Relaxed structures from a DFT study of these cases:
- a 2-atom W cluster on TiN(111), with a full layer of O in the places of the next N
- a single W adatom on TiN(111), with a full layer of O in the places of the next N
- a 3-atom W cluster on TiN(111), with a full layer of O in the places of the next N
- a 4-atom W cluster on TiN(111), with a full layer of O in the places of the next N
- a 5-atom W cluster on TiN(111), with a full layer of O in the places of the next N
- a 6-atom W cluster on TiN(111), with a full layer of O in the places of the next N

They can include metastable forms and reference structures, such as a clean host or a free molecule. Learned potentials proposed many of the starting structures, and made any amorphous part.

A slab (N36O24Ti48W4, net moment 0.5 μB), relaxed in PBEsol with the first 48 atoms held:
112
Lattice="10.3475 0 0 -5.1737 8.9612 0 0 0 27.7" pbc="T T F"
O 1.725 0 2
O 6.898 0 2
O -0.862 1.494 2
O 4.311 1.494 2
O 1.725 2.987 2
O 6.898 2.987 2
O -0.862 4.481 2
O 4.311 4.481 2
O -3.449 5.974 2
O 1.725 5.974 2
O -0.862 7.468 2
O 4.311 7.468 2
Ti 3.449 0 2.95
Ti 8.623 0 2.95
Ti 0.862 1.494 2.95
Ti 6.036 1.494 2.95
Ti -1.725 2.987 2.95
Ti 3.449 2.987 2.95
Ti 0.862 4.481 2.95
Ti 6.036 4.481 2.95
Ti -1.725 5.974 2.95
Ti 3.449 5.974 2.95
Ti -4.312 7.468 2.95
Ti 0.862 7.468 2.95
N 0 0 4.17
N 5.174 0 4.17
N 2.587 1.494 4.17
N 7.761 1.494 4.17
N 0 2.987 4.17
N 5.174 2.987 4.17
N -2.587 4.481 4.17
N 2.587 4.481 4.17
N 0 5.974 4.17
N 5.174 5.974 4.17
N -2.587 7.468 4.17
N 2.587 7.468 4.17
Ti 1.725 0 5.389
Ti 6.898 0 5.389
Ti -0.862 1.494 5.389
Ti 4.311 1.494 5.389
Ti 1.725 2.987 5.389
Ti 6.898 2.987 5.389
Ti -0.862 4.481 5.389
Ti 4.311 4.481 5.389
Ti -3.449 5.974 5.389
Ti 1.725 5.974 5.389
Ti -0.862 7.468 5.389
Ti 4.311 7.468 5.389
N 3.452 0.004 6.597
N 0.86 1.489 6.598
N 6.04 1.497 6.596
N -1.723 2.991 6.596
N 3.449 2.989 6.601
N 0.864 4.481 6.601
N 6.034 4.486 6.599
N -1.724 5.98 6.597
N 3.446 5.97 6.601
N 0.868 7.468 6.599
N 6.029 7.466 6.599
N 3.451 8.954 6.599
Ti 5.179 0.005 7.795
Ti 2.58 1.502 7.811
Ti 7.778 1.489 7.808
Ti 0.011 2.985 7.811
Ti 5.178 2.991 7.811
Ti -2.585 4.487 7.795
Ti 2.582 4.472 7.827
Ti 0.001 5.98 7.811
Ti 5.165 5.98 7.823
Ti -2.6 7.481 7.807
Ti 2.596 7.463 7.824
Ti 5.173 8.959 7.814
N 4.322 1.493 9.016
N 9.477 1.488 9.021
N 1.727 2.992 9.036
N 6.876 2.989 9.017
N -0.868 4.49 9.016
N 4.317 4.491 9.034
N 1.731 5.985 9.034
N 6.898 5.973 9.035
N -0.849 7.45 9.017
N -3.45 8.951 9.021
N 1.723 8.96 9.035
N 4.313 7.47 9.052
Ti 0.851 1.475 10.111
Ti 3.492 2.991 10.194
Ti 8.541 2.986 10.173
Ti 0.845 4.52 10.193
Ti 3.466 6.004 10.245
Ti 6.052 7.432 10.242
Ti -1.684 8.891 10.174
Ti 3.411 8.958 10.242
Ti 6.035 1.486 10.269
Ti 6.024 4.484 10.268
Ti -1.73 5.969 10.269
Ti 0.871 7.459 10.269
O 5.168 0.005 11.214
O 2.656 1.446 11.24
O 7.759 1.508 11.21
O -0.078 3.024 11.24
O 5.184 2.979 11.22
O -2.58 4.478 11.214
O -0.012 5.979 11.22
O 5.176 5.975 11.234
O -2.574 7.473 11.21
O 2.587 7.47 11.234
O 0.034 0.057 11.422
O 2.579 4.464 11.399
W 2.442 1.592 13.188
W 0.154 2.911 13.188
W 0.336 0.584 13.322
W 2.264 3.924 13.291

A slab (N36O24Ti48W4, net moment 0.2 μB), relaxed in RPBE with the first 48 atoms held:
112
Lattice="10.3475 0 0 -5.1737 8.9612 0 0 0 27.7" pbc="T T F"
O 1.725 0 2
O 6.898 0 2
O -0.862 1.494 2
O 4.311 1.494 2
O 1.725 2.987 2
O 6.898 2.987 2
O -0.862 4.481 2
O 4.311 4.481 2
O -3.449 5.974 2
O 1.725 5.974 2
O -0.862 7.468 2
O 4.311 7.468 2
Ti 3.449 0 2.95
Ti 8.623 0 2.95
Ti 0.862 1.494 2.95
Ti 6.036 1.494 2.95
Ti -1.725 2.987 2.95
Ti 3.449 2.987 2.95
Ti 0.862 4.481 2.95
Ti 6.036 4.481 2.95
Ti -1.725 5.974 2.95
Ti 3.449 5.974 2.95
Ti -4.312 7.468 2.95
Ti 0.862 7.468 2.95
N 0 0 4.17
N 5.174 0 4.17
N 2.587 1.494 4.17
N 7.761 1.494 4.17
N 0 2.987 4.17
N 5.174 2.987 4.17
N -2.587 4.481 4.17
N 2.587 4.481 4.17
N 0 5.974 4.17
N 5.174 5.974 4.17
N -2.587 7.468 4.17
N 2.587 7.468 4.17
Ti 1.725 0 5.389
Ti 6.898 0 5.389
Ti -0.862 1.494 5.389
Ti 4.311 1.494 5.389
Ti 1.725 2.987 5.389
Ti 6.898 2.987 5.389
Ti -0.862 4.481 5.389
Ti 4.311 4.481 5.389
Ti -3.449 5.974 5.389
Ti 1.725 5.974 5.389
Ti -0.862 7.468 5.389
Ti 4.311 7.468 5.389
N 3.45 0.003 6.64
N 0.859 1.492 6.645
N 6.04 1.491 6.637
N -1.715 2.981 6.649
N 3.445 2.99 6.637
N 6.039 4.486 6.641
N -1.715 5.972 6.643
N 3.439 5.979 6.649
N 0.862 7.463 6.645
N 6.03 7.475 6.643
N 0.861 4.479 6.654
N 3.449 8.959 6.653
Ti -0.008 0.014 7.909
Ti 5.182 0.001 7.876
Ti 2.583 1.501 7.876
Ti 7.751 1.492 7.889
Ti 0.014 2.978 7.925
Ti 5.171 2.981 7.864
Ti -2.575 4.475 7.866
Ti 2.591 4.471 7.889
Ti 0.015 5.974 7.908
Ti 5.163 5.981 7.865
Ti -2.592 7.459 7.878
Ti 2.571 7.475 7.925
N 4.308 1.487 9.095
N 1.717 2.984 9.149
N 6.916 2.994 9.109
N 4.308 4.5 9.109
N -3.43 6.007 9.114
N -0.851 7.441 9.119
N -3.478 8.957 9.119
N 1.726 8.953 9.149
N 9.473 1.491 9.172
N -0.853 4.48 9.162
N 1.729 5.963 9.171
N 4.306 7.475 9.162
Ti -1.758 8.903 10.237
Ti 6.05 1.481 10.255
Ti 3.432 2.994 10.255
Ti 6.076 4.551 10.251
Ti 0.852 1.488 10.404
Ti -1.706 2.992 10.405
Ti 0.862 4.475 10.409
Ti -1.711 5.959 10.431
Ti 3.444 5.993 10.406
Ti 0.863 7.457 10.403
Ti 6.016 7.472 10.429
Ti 3.445 8.959 10.409
O 5.25 3.12 11.333
O 0.004 2.972 11.405
O 7.749 4.488 11.382
O -0.004 5.971 11.403
O 5.186 5.967 11.382
O -2.586 7.469 11.375
O 2.572 7.463 11.405
O 5.173 8.956 11.403
O 2.619 1.409 11.504
O -0.09 8.946 11.504
O 7.61 1.6 11.589
O 2.754 4.404 11.588
W 4.054 1.047 12.986
W 6.181 2.341 13.256
W 4.111 3.537 13.256
W 4.657 2.093 15.163

A slab (N36O24Ti48W4), relaxed in PBEsol with the first 48 atoms held:
112
Lattice="10.3475 0 0 -5.1737 8.9612 0 0 0 27.7" pbc="T T F"
O 1.725 0 2
O 6.898 0 2
O -0.862 1.494 2
O 4.311 1.494 2
O 1.725 2.987 2
O 6.898 2.987 2
O -0.862 4.481 2
O 4.311 4.481 2
O -3.449 5.974 2
O 1.725 5.974 2
O -0.862 7.468 2
O 4.311 7.468 2
Ti 3.449 0 2.95
Ti 8.623 0 2.95
Ti 0.862 1.494 2.95
Ti 6.036 1.494 2.95
Ti -1.725 2.987 2.95
Ti 3.449 2.987 2.95
Ti 0.862 4.481 2.95
Ti 6.036 4.481 2.95
Ti -1.725 5.974 2.95
Ti 3.449 5.974 2.95
Ti -4.312 7.468 2.95
Ti 0.862 7.468 2.95
N 0 0 4.17
N 5.174 0 4.17
N 2.587 1.494 4.17
N 7.761 1.494 4.17
N 0 2.987 4.17
N 5.174 2.987 4.17
N -2.587 4.481 4.17
N 2.587 4.481 4.17
N 0 5.974 4.17
N 5.174 5.974 4.17
N -2.587 7.468 4.17
N 2.587 7.468 4.17
Ti 1.725 0 5.389
Ti 6.898 0 5.389
Ti -0.862 1.494 5.389
Ti 4.311 1.494 5.389
Ti 1.725 2.987 5.389
Ti 6.898 2.987 5.389
Ti -0.862 4.481 5.389
Ti 4.311 4.481 5.389
Ti -3.449 5.974 5.389
Ti 1.725 5.974 5.389
Ti -0.862 7.468 5.389
Ti 4.311 7.468 5.389
N 3.454 0.008 6.594
N 0.86 1.492 6.599
N 6.037 1.492 6.597
N 3.447 2.987 6.597
N 8.624 2.979 6.597
N 0.864 4.474 6.606
N 6.037 4.483 6.595
N -1.709 5.981 6.587
N 3.442 5.971 6.597
N -4.314 7.485 6.587
N 0.862 7.465 6.599
N 3.442 8.959 6.606
Ti 5.187 0.001 7.814
Ti 10.329 0.013 7.823
Ti 2.581 1.505 7.814
Ti 7.754 1.495 7.813
Ti -0.009 2.973 7.819
Ti 5.171 2.982 7.796
Ti -2.564 4.486 7.761
Ti 2.591 4.476 7.813
Ti 0.02 5.965 7.823
Ti 5.168 5.997 7.761
Ti -2.59 7.463 7.796
Ti 2.579 7.454 7.819
N 4.304 1.48 8.999
N 6.902 2.981 9.008
N -0.847 4.477 9.036
N 4.305 4.481 9.008
N -3.414 6.035 8.972
N -0.844 7.429 8.997
N 4.3 7.479 9.036
N -3.492 8.957 8.997
N 6.879 0.013 9.066
N 9.462 1.495 9.051
N 1.746 2.977 9.066
N 1.737 5.955 9.051
Ti 6.114 4.616 10.061
Ti -1.776 8.873 10.089
Ti -1.715 3.01 10.242
Ti 3.464 5.994 10.241
Ti 8.588 0.008 10.261
Ti 0.812 1.49 10.252
Ti 5.941 1.477 10.275
Ti 3.482 2.897 10.275
Ti 0.887 4.455 10.262
Ti -1.688 5.968 10.278
Ti 0.884 7.422 10.252
Ti 6.012 7.496 10.279
O 5.33 3.257 11.138
O -0.015 2.976 11.221
O -2.592 4.494 11.203
O 0.004 5.943 11.217
O 5.188 5.977 11.203
O -2.599 7.447 11.192
O 2.585 7.449 11.221
O 5.145 8.949 11.217
O 2.467 1.362 11.356
O 7.635 1.606 11.383
O 2.746 4.428 11.383
O -0.054 8.792 11.356
W 4.088 1.107 12.47
W 6.245 2.501 12.943
W 4.217 3.671 12.944
W 4.639 2.062 14.69

A slab (N36O24Ti48W5), relaxed in r2SCAN+rVV10 with the first 48 atoms held:
113
Lattice="10.3475 0 0 -5.1737 8.9612 0 0 0 27.7" pbc="T T F"
O 1.725 0 2
O 6.898 0 2
O -0.862 1.494 2
O 4.311 1.494 2
O 1.725 2.987 2
O 6.898 2.987 2
O -0.862 4.481 2
O 4.311 4.481 2
O -3.449 5.974 2
O 1.725 5.974 2
O -0.862 7.468 2
O 4.311 7.468 2
Ti 3.449 0 2.95
Ti 8.623 0 2.95
Ti 0.862 1.494 2.95
Ti 6.036 1.494 2.95
Ti -1.725 2.987 2.95
Ti 3.449 2.987 2.95
Ti 0.862 4.481 2.95
Ti 6.036 4.481 2.95
Ti -1.725 5.974 2.95
Ti 3.449 5.974 2.95
Ti -4.312 7.468 2.95
Ti 0.862 7.468 2.95
N 0 0 4.17
N 5.174 0 4.17
N 2.587 1.494 4.17
N 7.761 1.494 4.17
N 0 2.987 4.17
N 5.174 2.987 4.17
N -2.587 4.481 4.17
N 2.587 4.481 4.17
N 0 5.974 4.17
N 5.174 5.974 4.17
N -2.587 7.468 4.17
N 2.587 7.468 4.17
Ti 1.725 0 5.389
Ti 6.898 0 5.389
Ti -0.862 1.494 5.389
Ti 4.311 1.494 5.389
Ti 1.725 2.987 5.389
Ti 6.898 2.987 5.389
Ti -0.862 4.481 5.389
Ti 4.311 4.481 5.389
Ti -3.449 5.974 5.389
Ti 1.725 5.974 5.389
Ti -0.862 7.468 5.389
Ti 4.311 7.468 5.389
N 3.442 0.003 6.615
N 0.859 1.497 6.614
N 6.034 1.49 6.612
N 3.443 2.986 6.609
N 8.621 2.988 6.614
N 0.866 4.484 6.616
N 6.038 4.479 6.614
N -1.722 5.979 6.615
N 3.454 5.973 6.614
N -4.311 7.473 6.616
N 0.868 7.463 6.615
N 3.451 8.956 6.609
Ti 2.575 1.5 7.837
Ti 7.762 1.479 7.822
Ti -0.004 3.001 7.83
Ti 5.161 2.981 7.821
Ti -0.007 5.968 7.846
Ti 5.187 5.978 7.83
Ti -2.589 7.459 7.846
Ti 2.598 7.461 7.837
Ti -0.011 8.942 7.829
Ti -0.004 0.011 7.855
Ti -2.579 4.493 7.852
Ti 2.598 4.483 7.855
N 6.89 2.972 9.033
N 1.731 0.006 9.064
N 6.909 0.009 9.062
N 4.314 1.507 9.062
N 9.496 1.465 9.052
N 1.73 2.979 9.073
N -0.852 4.478 9.068
N 4.281 4.476 9.052
N 1.727 5.983 9.064
N 6.891 5.982 9.068
N -0.857 7.476 9.064
N 4.302 7.469 9.073
Ti 8.661 2.911 10.186
Ti 0.898 4.475 10.238
Ti 5.951 4.475 10.186
Ti -1.713 5.995 10.186
Ti 6.013 7.495 10.238
Ti 3.483 0.058 10.256
Ti 0.877 1.464 10.289
Ti 6.043 1.506 10.309
Ti 3.444 2.99 10.338
Ti 3.416 5.972 10.289
Ti 0.895 7.526 10.256
Ti 3.454 8.958 10.338
O 7.697 4.37 11.157
O -0.006 0.009 11.281
O 5.176 0.004 11.255
O 2.59 1.5 11.272
O 7.756 1.503 11.266
O 5.184 2.988 11.266
O 2.598 4.48 11.281
O 2.591 7.473 11.272
O 0.07 6.009 11.377
O -2.591 7.546 11.377
O -0.005 2.998 11.459
O 5.186 5.976 11.46
W 7.682 4.344 13.079
W -0.431 5.716 13.274
W -2.595 6.965 13.274
W -0.431 3.414 13.376
W 5.758 5.814 13.376

A slab (N36O24Ti48W5, net moment 0.9 μB), relaxed in r2SCAN+rVV10 with the first 48 atoms held:
113
Lattice="10.3475 0 0 -5.1737 8.9612 0 0 0 27.7" pbc="T T F"
O 1.725 0 2
O 6.898 0 2
O -0.862 1.494 2
O 4.311 1.494 2
O 1.725 2.987 2
O 6.898 2.987 2
O -0.862 4.481 2
O 4.311 4.481 2
O -3.449 5.974 2
O 1.725 5.974 2
O -0.862 7.468 2
O 4.311 7.468 2
Ti 3.449 0 2.95
Ti 8.623 0 2.95
Ti 0.862 1.494 2.95
Ti 6.036 1.494 2.95
Ti -1.725 2.987 2.95
Ti 3.449 2.987 2.95
Ti 0.862 4.481 2.95
Ti 6.036 4.481 2.95
Ti -1.725 5.974 2.95
Ti 3.449 5.974 2.95
Ti -4.312 7.468 2.95
Ti 0.862 7.468 2.95
N 0 0 4.17
N 5.174 0 4.17
N 2.587 1.494 4.17
N 7.761 1.494 4.17
N 0 2.987 4.17
N 5.174 2.987 4.17
N -2.587 4.481 4.17
N 2.587 4.481 4.17
N 0 5.974 4.17
N 5.174 5.974 4.17
N -2.587 7.468 4.17
N 2.587 7.468 4.17
Ti 1.725 0 5.389
Ti 6.898 0 5.389
Ti -0.862 1.494 5.389
Ti 4.311 1.494 5.389
Ti 1.725 2.987 5.389
Ti 6.898 2.987 5.389
Ti -0.862 4.481 5.389
Ti 4.311 4.481 5.389
Ti -3.449 5.974 5.389
Ti 1.725 5.974 5.389
Ti -0.862 7.468 5.389
Ti 4.311 7.468 5.389
N 3.449 0.01 6.615
N 8.629 0.001 6.613
N 0.866 1.49 6.615
N 6.031 1.499 6.617
N 3.448 2.99 6.616
N 8.623 2.98 6.612
N 0.862 4.478 6.609
N 6.035 4.476 6.61
N -1.729 5.971 6.606
N 3.451 5.975 6.612
N -4.308 7.468 6.61
N 0.86 7.476 6.607
Ti 5.177 0 7.836
Ti 7.753 1.481 7.841
Ti 0.004 2.985 7.833
Ti 2.58 4.486 7.827
Ti 7.76 4.472 7.821
Ti 0.001 5.983 7.809
Ti 5.18 5.972 7.835
Ti -2.573 7.476 7.826
Ti 2.576 7.472 7.821
Ti -5.167 8.954 7.837
Ti 2.591 1.511 7.864
Ti 5.164 2.995 7.857
N -0.867 4.464 9.036
N 1.722 5.972 9.041
N -0.871 7.484 9.04
N 1.717 0 9.078
N 6.902 0.013 9.061
N -0.858 1.492 9.076
N 4.312 1.501 9.086
N 1.735 2.974 9.073
N 6.905 2.998 9.076
N 4.32 4.467 9.07
N 6.879 5.974 9.054
N 4.322 7.477 9.055
Ti 0.861 4.421 10.206
Ti -1.76 5.97 10.174
Ti 3.51 5.969 10.206
Ti 0.862 7.482 10.153
Ti 3.411 0.014 10.273
Ti 8.631 0.008 10.28
Ti 0.861 1.492 10.336
Ti 6.041 1.537 10.274
Ti 3.455 2.994 10.319
Ti 8.612 2.978 10.324
Ti 6.047 4.478 10.332
Ti -4.288 7.47 10.327
O 2.584 1.5 11.277
O 7.767 1.481 11.264
O -0.008 2.994 11.256
O 5.176 3.005 11.28
O -2.551 4.502 11.279
O -0.042 5.924 11.267
O 5.179 5.981 11.257
O -2.537 7.434 11.285
O 2.591 7.405 11.281
O 5.169 8.946 11.268
O 5.182 0.033 11.42
O 2.518 4.635 11.428
W 1.78 6.125 12.855
W -0.615 6.237 13.284
W 0.19 8.429 13.352
W 2.358 8.139 14.234
W 1.084 6.357 15.115

A slab (N36O24Ti48W5), relaxed in r2SCAN+rVV10 with the first 48 atoms held:
113
Lattice="10.3475 0 0 -5.1737 8.9612 0 0 0 27.7" pbc="T T F"
O 1.725 0 2
O 6.898 0 2
O -0.862 1.494 2
O 4.311 1.494 2
O 1.725 2.987 2
O 6.898 2.987 2
O -0.862 4.481 2
O 4.311 4.481 2
O -3.449 5.974 2
O 1.725 5.974 2
O -0.862 7.468 2
O 4.311 7.468 2
Ti 3.449 0 2.95
Ti 8.623 0 2.95
Ti 0.862 1.494 2.95
Ti 6.036 1.494 2.95
Ti -1.725 2.987 2.95
Ti 3.449 2.987 2.95
Ti 0.862 4.481 2.95
Ti 6.036 4.481 2.95
Ti -1.725 5.974 2.95
Ti 3.449 5.974 2.95
Ti -4.312 7.468 2.95
Ti 0.862 7.468 2.95
N 0 0 4.17
N 5.174 0 4.17
N 2.587 1.494 4.17
N 7.761 1.494 4.17
N 0 2.987 4.17
N 5.174 2.987 4.17
N -2.587 4.481 4.17
N 2.587 4.481 4.17
N 0 5.974 4.17
N 5.174 5.974 4.17
N -2.587 7.468 4.17
N 2.587 7.468 4.17
Ti 1.725 0 5.389
Ti 6.898 0 5.389
Ti -0.862 1.494 5.389
Ti 4.311 1.494 5.389
Ti 1.725 2.987 5.389
Ti 6.898 2.987 5.389
Ti -0.862 4.481 5.389
Ti 4.311 4.481 5.389
Ti -3.449 5.974 5.389
Ti 1.725 5.974 5.389
Ti -0.862 7.468 5.389
Ti 4.311 7.468 5.389
N 3.452 0.001 6.612
N 8.618 0.007 6.614
N 0.862 1.496 6.612
N 6.03 1.493 6.615
N -1.718 2.988 6.611
N 3.444 2.978 6.619
N 0.865 4.476 6.615
N 6.038 4.474 6.612
N -1.716 5.973 6.614
N 3.443 5.973 6.612
N 0.86 7.474 6.611
N 6.034 7.464 6.611
Ti 5.163 2.994 7.839
Ti -2.584 4.478 7.827
Ti 2.598 4.475 7.838
Ti 5.162 5.955 7.824
Ti -2.592 7.466 7.821
Ti 2.583 7.469 7.826
Ti 5.175 8.956 7.821
Ti 5.17 0 7.851
Ti 2.573 1.47 7.867
Ti 7.746 1.516 7.85
Ti 0.001 2.984 7.85
Ti 0.027 5.973 7.85
N 1.743 0.032 9.049
N -3.444 5.972 9.045
N 4.307 7.471 9.044
N -0.857 1.504 9.071
N 4.309 1.482 9.079
N 1.715 2.979 9.079
N 6.901 2.983 9.066
N -0.866 4.469 9.061
N 4.303 4.465 9.07
N 1.719 5.974 9.065
N -0.856 7.478 9.071
N 1.717 8.952 9.061
Ti -4.26 7.558 10.146
Ti 8.594 0.056 10.248
Ti 3.422 2.939 10.247
Ti 6.059 4.436 10.174
Ti -1.662 5.977 10.248
Ti 3.398 5.972 10.173
Ti 6.047 1.45 10.276
Ti 0.851 1.485 10.33
Ti -1.721 2.997 10.318
Ti 0.819 4.469 10.276
Ti 0.869 7.476 10.318
Ti -1.727 8.946 10.33
O 2.571 1.466 11.273
O 7.754 1.51 11.271
O -0.008 2.982 11.275
O -2.566 4.546 11.339
O 0.018 5.976 11.271
O 5.226 6.067 11.253
O 2.635 7.518 11.339
O 0 8.951 11.276
O 5.172 2.959 11.411
O 2.563 4.465 11.411
O -2.627 7.357 11.364
O 5.098 8.871 11.363
W 6.622 5.867 12.743
W 4.356 7.175 12.745
W 5.292 3.738 13.25
W 3.178 4.958 13.25
W 5.085 5.819 14.616

A slab (N36O24Ti48W5, net moment 0.7 μB), relaxed in RPBE with the first 48 atoms held:
113
Lattice="10.3475 0 0 -5.1737 8.9612 0 0 0 27.7" pbc="T T F"
O 1.725 0 2
O 6.898 0 2
O -0.862 1.494 2
O 4.311 1.494 2
O 1.725 2.987 2
O 6.898 2.987 2
O -0.862 4.481 2
O 4.311 4.481 2
O -3.449 5.974 2
O 1.725 5.974 2
O -0.862 7.468 2
O 4.311 7.468 2
Ti 3.449 0 2.95
Ti 8.623 0 2.95
Ti 0.862 1.494 2.95
Ti 6.036 1.494 2.95
Ti -1.725 2.987 2.95
Ti 3.449 2.987 2.95
Ti 0.862 4.481 2.95
Ti 6.036 4.481 2.95
Ti -1.725 5.974 2.95
Ti 3.449 5.974 2.95
Ti -4.312 7.468 2.95
Ti 0.862 7.468 2.95
N 0 0 4.17
N 5.174 0 4.17
N 2.587 1.494 4.17
N 7.761 1.494 4.17
N 0 2.987 4.17
N 5.174 2.987 4.17
N -2.587 4.481 4.17
N 2.587 4.481 4.17
N 0 5.974 4.17
N 5.174 5.974 4.17
N -2.587 7.468 4.17
N 2.587 7.468 4.17
Ti 1.725 0 5.389
Ti 6.898 0 5.389
Ti -0.862 1.494 5.389
Ti 4.311 1.494 5.389
Ti 1.725 2.987 5.389
Ti 6.898 2.987 5.389
Ti -0.862 4.481 5.389
Ti 4.311 4.481 5.389
Ti -3.449 5.974 5.389
Ti 1.725 5.974 5.389
Ti -0.862 7.468 5.389
Ti 4.311 7.468 5.389
N 3.442 0.002 6.647
N 0.859 1.497 6.647
N 6.033 1.489 6.645
N 3.444 2.986 6.643
N 8.621 2.988 6.646
N 0.866 4.484 6.649
N 6.038 4.479 6.646
N -1.723 5.978 6.647
N 3.454 5.973 6.647
N -4.311 7.473 6.649
N 0.868 7.463 6.647
N 3.451 8.957 6.643
Ti -0.004 0.012 7.91
Ti 2.576 1.498 7.891
Ti 7.761 1.481 7.876
Ti -0.005 3.001 7.884
Ti 5.163 2.981 7.876
Ti -2.58 4.492 7.907
Ti 2.599 4.483 7.91
Ti -0.007 5.968 7.898
Ti 5.188 5.977 7.884
Ti -2.589 7.459 7.898
Ti 2.596 7.461 7.891
Ti -0.012 8.94 7.886
N 1.727 0.008 9.14
N 6.907 0.005 9.135
N 4.312 1.503 9.135
N 9.494 1.469 9.125
N 1.73 2.98 9.145
N 6.893 2.978 9.114
N -0.853 4.479 9.142
N 4.286 4.476 9.125
N 1.731 5.98 9.14
N 6.892 5.981 9.142
N -0.857 7.477 9.137
N 4.302 7.469 9.145
Ti 3.481 0.053 10.349
Ti 8.659 2.914 10.285
Ti 0.894 4.474 10.333
Ti 5.955 4.476 10.285
Ti -1.711 5.997 10.265
Ti 0.893 7.522 10.349
Ti 6.014 7.492 10.333
Ti 0.875 1.468 10.383
Ti 6.043 1.505 10.397
Ti 3.444 2.99 10.425
Ti 3.42 5.973 10.383
Ti 3.454 8.958 10.425
O 7.703 4.381 11.316
O -0.006 0.011 11.402
O 5.176 0.005 11.38
O 2.591 1.498 11.397
O 7.754 1.498 11.391
O 5.181 2.984 11.391
O 2.599 4.481 11.402
O 2.589 7.474 11.398
O 0.051 5.996 11.534
O -2.593 7.522 11.534
O -0.005 3.017 11.622
O 5.202 5.985 11.622
W 7.693 4.364 13.258
W -0.398 5.743 13.466
W -2.588 7.007 13.466
W -0.402 3.426 13.564
W 5.755 5.845 13.564

A slab (N36O24Ti48W5, net moment 0.4 μB), relaxed in PBEsol with the first 48 atoms held:
113
Lattice="10.3475 0 0 -5.1737 8.9612 0 0 0 27.7" pbc="T T F"
O 1.725 0 2
O 6.898 0 2
O -0.862 1.494 2
O 4.311 1.494 2
O 1.725 2.987 2
O 6.898 2.987 2
O -0.862 4.481 2
O 4.311 4.481 2
O -3.449 5.974 2
O 1.725 5.974 2
O -0.862 7.468 2
O 4.311 7.468 2
Ti 3.449 0 2.95
Ti 8.623 0 2.95
Ti 0.862 1.494 2.95
Ti 6.036 1.494 2.95
Ti -1.725 2.987 2.95
Ti 3.449 2.987 2.95
Ti 0.862 4.481 2.95
Ti 6.036 4.481 2.95
Ti -1.725 5.974 2.95
Ti 3.449 5.974 2.95
Ti -4.312 7.468 2.95
Ti 0.862 7.468 2.95
N 0 0 4.17
N 5.174 0 4.17
N 2.587 1.494 4.17
N 7.761 1.494 4.17
N 0 2.987 4.17
N 5.174 2.987 4.17
N -2.587 4.481 4.17
N 2.587 4.481 4.17
N 0 5.974 4.17
N 5.174 5.974 4.17
N -2.587 7.468 4.17
N 2.587 7.468 4.17
Ti 1.725 0 5.389
Ti 6.898 0 5.389
Ti -0.862 1.494 5.389
Ti 4.311 1.494 5.389
Ti 1.725 2.987 5.389
Ti 6.898 2.987 5.389
Ti -0.862 4.481 5.389
Ti 4.311 4.481 5.389
Ti -3.449 5.974 5.389
Ti 1.725 5.974 5.389
Ti -0.862 7.468 5.389
Ti 4.311 7.468 5.389
N 3.442 0.001 6.601
N 0.859 1.497 6.6
N 6.034 1.49 6.6
N -1.727 2.99 6.601
N 3.444 2.987 6.596
N 0.865 4.485 6.603
N 6.039 4.48 6.601
N -1.723 5.978 6.603
N 3.454 5.973 6.6
N -4.31 7.472 6.603
N 0.867 7.462 6.601
N 3.452 8.956 6.595
Ti -0.004 0.01 7.828
Ti 2.577 1.499 7.811
Ti 7.762 1.48 7.799
Ti -0.004 3 7.809
Ti 5.162 2.981 7.799
Ti -2.58 4.492 7.833
Ti 2.598 4.482 7.828
Ti -0.006 5.969 7.826
Ti 5.187 5.978 7.809
Ti -2.589 7.46 7.826
Ti 2.596 7.462 7.811
Ti -0.011 8.942 7.808
N 1.727 0.01 9.029
N 6.907 0.007 9.026
N 4.313 1.505 9.026
N 9.496 1.465 9.015
N 1.732 2.98 9.035
N 6.891 2.975 9.005
N -0.854 4.478 9.039
N 4.281 4.476 9.015
N 1.732 5.981 9.029
N 6.892 5.981 9.039
N -0.858 7.476 9.032
N 4.302 7.471 9.035
Ti -1.712 5.996 10.143
Ti 3.484 0.057 10.211
Ti 0.878 1.465 10.242
Ti 8.664 2.906 10.153
Ti 0.901 4.476 10.197
Ti 5.945 4.476 10.153
Ti 3.416 5.974 10.242
Ti 0.894 7.527 10.211
Ti 6.012 7.499 10.197
Ti 6.043 1.506 10.262
Ti 3.445 2.99 10.286
Ti 3.454 8.959 10.286
O 7.694 4.366 11.097
O -0.007 0.013 11.235
O 5.176 0.005 11.212
O 2.591 1.499 11.225
O 7.753 1.497 11.226
O 5.18 2.982 11.226
O 2.602 4.481 11.235
O 2.589 7.474 11.225
O 0.072 6 11.343
O -2.601 7.543 11.342
O 0.017 3.005 11.421
O 5.18 5.998 11.421
W 7.68 4.342 13.01
W -0.439 5.713 13.22
W -2.594 6.957 13.22
W -0.441 3.425 13.31
W 5.773 5.812 13.31
